Relaxed surfaces of SbNaLi2 (Fm-3m)

Miller indices refer to the conventional cell with roughly a = 6.8 Å. A slab's termination, or an adsorbate's site, needn't be the most stable one. Unless it was free, the lattice is the bulk crystal's, which may come from another functional.

A (111) slab (16 Li, 8 Na and 8 Sb atoms), relaxed in r2SCAN+rVV10:
32
Lattice="4.7951 0 0 0 8.3053 0 0 0 30.4806" pbc="T T F"
Na 0 2.745 7.548
Li 0 5.731 8.459
Li 2.398 1.225 8.662
Sb 2.398 4.101 9.204
Sb 0 0.059 9.379
Li 2.398 6.902 9.933
Li 0 2.764 10.389
Na 0 5.599 11.33
Na 2.398 1.313 11.415
Li 0 0.002 12.327
Li 2.398 4.148 12.266
Sb 0 2.779 13.286
Sb 2.398 6.906 13.266
Li 2.398 1.371 14.287
Li 0 5.549 14.263
Na 2.398 4.172 15.219
Na 0 8.286 15.262
Li 0 2.781 16.194
Li 2.398 6.909 16.217
Sb 2.398 1.374 17.195
Sb 0 5.552 17.214
Li 0 0.005 18.215
Li 2.398 4.15 18.153
Na 0 2.839 19.065
Na 2.398 6.858 19.151
Li 2.398 1.388 20.092
Li 0 5.556 20.548
Sb 2.398 4.093 21.101
Sb 0 0.052 21.276
Li 0 2.928 21.819
Li 2.398 6.727 22.022
Na 2.398 1.408 22.933

A (111) slab (8 Li, 4 Na and 4 Sb atoms), relaxed in r2SCAN+rVV10 with the first 6 atoms held:
16
Lattice="4.7951 0 0 -2.3975 4.1526 0 0 0 29.5018" pbc="T T F"
Li 0 0 12.304
Sb 0 2.768 13.283
Li 2.398 1.384 14.262
Na 0 0 15.24
Li 0 2.768 16.219
Sb 2.398 1.384 17.198
Na 0 2.768 7.191
Li 2.398 1.384 8.669
Sb 0 0 9.197
Li 0 2.768 10.291
Na 2.398 1.384 11.476
Li 0 0 18.244
Na 0 2.768 19.272
Li 2.398 1.384 20.765
Sb 0 0 21.144
Li 0 2.768 22.205

A (110) slab (14 Li, 7 Na and 7 Sb atoms), relaxed in r2SCAN+rVV10:
28
Lattice="4.7951 0 0 0 6.7812 0 0 0 29.2052" pbc="T T F"
Na 0 3.391 7.261
Sb 0 0 7.453
Li 2.398 1.382 7.502
Li 2.398 5.399 7.502
Li 0 1.689 9.747
Sb 2.398 3.391 9.703
Li 0 5.092 9.747
Na 2.398 0 9.954
Na 0 3.391 12.147
Sb 0 0 12.228
Li 2.398 1.7 12.229
Li 2.398 5.081 12.229
Na 2.398 0 14.603
Li 0 1.707 14.603
Sb 2.398 3.391 14.603
Li 0 5.075 14.603
Sb 0 0 16.978
Li 2.398 1.7 16.976
Li 2.398 5.081 16.976
Na 0 3.391 17.058
Na 2.398 0 19.251
Li 0 1.689 19.459
Sb 2.398 3.391 19.502
Li 0 5.092 19.459
Li 2.398 1.382 21.703
Li 2.398 5.399 21.703
Sb 0 0 21.752
Na 0 3.391 21.944

A (331) slab (28 Li, 14 Na and 14 Sb atoms), relaxed in r2SCAN+rVV10:
56
Lattice="9.5901 0 0 2.3975 10.4506 0 0 0 25.7101" pbc="T T F"
Na 4.803 3.213 7.531
Li 7.357 1.45 7.79
Li 2.24 1.46 7.794
Sb 4.799 0.101 8.205
Sb 2.403 10.366 8.217
Li 4.824 9.186 8.553
Li 9.569 9.174 8.557
Na 2.412 7.196 8.811
Na 7.184 7.217 8.875
Li 9.589 5.271 9.511
Li 9.593 2.341 9.671
Sb 2.442 3.907 9.662
Sb 7.153 3.91 9.687
Li 4.8 5.358 9.746
Li 4.796 2.191 10.196
Na 2.332 0.667 10.578
Na 7.262 0.678 10.57
Li 2.393 9.372 10.806
Li 7.202 9.453 10.833
Sb 4.81 7.703 11.231
Sb 9.579 7.668 11.174
Li 2.387 6.049 11.59
Li 7.202 6.075 11.653
Na 9.584 4.318 12.161
Na 4.801 4.368 12.282
Li 2.408 2.765 12.499
Li 7.181 2.765 12.521
Sb 9.588 1.104 12.836
Sb 4.797 1.096 12.874
Li 4.784 9.885 13.211
Li 9.602 9.886 13.189
Na 2.391 8.283 13.429
Na 7.199 8.332 13.549
Li 4.805 6.602 14.12
Li 9.581 6.576 14.057
Sb 2.382 4.948 14.479
Sb 7.204 4.983 14.536
Li 9.581 3.198 14.877
Li 4.799 3.278 14.904
Na 2.463 1.533 15.132
Na 7.123 1.522 15.14
Li 9.589 0.01 15.514
Li 2.392 7.292 15.964
Sb 4.75 8.744 16.048
Sb 9.63 8.74 16.023
Li 7.19 10.31 16.039
Li 7.193 7.379 16.199
Na 9.599 5.434 16.835
Na 4.78 5.455 16.899
Li 2.369 3.465 17.157
Li 7.214 3.477 17.153
Sb 9.586 2.099 17.505
Sb 4.79 2.285 17.493
Li 2.555 0.74 17.916
Li 7.028 0.75 17.92
Na 2.389 9.438 18.179

A (210) slab (28 Li, 14 Na and 14 Sb atoms), relaxed in r2SCAN+rVV10:
56
Lattice="8.3053 0 0 -2.7684 12.3808 0 0 0 25.4343" pbc="T T F"
Li 6.658 2.458 7.564
Li -0.154 5.689 7.616
Na 0.863 10.737 7.629
Na 5.26 5.076 8.067
Sb 4.161 1.835 8.171
Sb -1.311 8.01 8.178
Li 1.608 1.269 8.939
Li 2.649 3.994 9.007
Li 4.373 7.759 9.034
Li 5.644 10.27 8.974
Sb -0.061 3.65 9.489
Na 1.432 7.109 9.644
Na 6.74 0.45 9.689
Sb 2.888 9.907 9.848
Li 5.485 3.073 10.367
Li 6.909 6.227 10.378
Li 0.006 9.401 10.382
Li 1.308 12.303 10.367
Sb 4.071 5.586 11.04
Sb -1.399 11.783 11.199
Na 2.834 2.367 11.317
Na 5.642 8.698 11.365
Li 1.342 4.972 11.81
Li -0.049 1.842 11.858
Li 2.804 8.074 11.979
Li 4.177 11.14 12.009
Sb 5.537 1.238 12.717
Na 6.878 4.325 12.705
Sb 0 7.428 12.717
Na 1.427 10.532 12.729
Li 4.129 3.716 13.425
Li 5.502 6.783 13.455
Li 2.818 0.634 13.576
Li -1.342 9.885 13.624
Na 8.24 0.109 14.117
Na 2.663 6.159 14.069
Sb 1.399 3.074 14.235
Sb 4.234 9.271 14.394
Li 6.997 2.554 15.067
Li -0.006 5.456 15.053
Li 1.396 8.63 15.056
Li 2.82 11.784 15.067
Sb 5.417 4.949 15.586
Na 4.333 2.026 15.745
Na -1.432 7.748 15.791
Sb 0.061 11.207 15.945
Li 3.932 7.098 16.401
Li 5.657 10.863 16.427
Li 1.16 1.207 16.495
Li 2.661 4.587 16.461
Sb 6.913 0.641 17.263
Sb 1.311 6.847 17.256
Na 3.045 9.781 17.367
Na -0.863 4.12 17.806
Li 0.154 9.168 17.818
Li 4.415 0.018 17.871
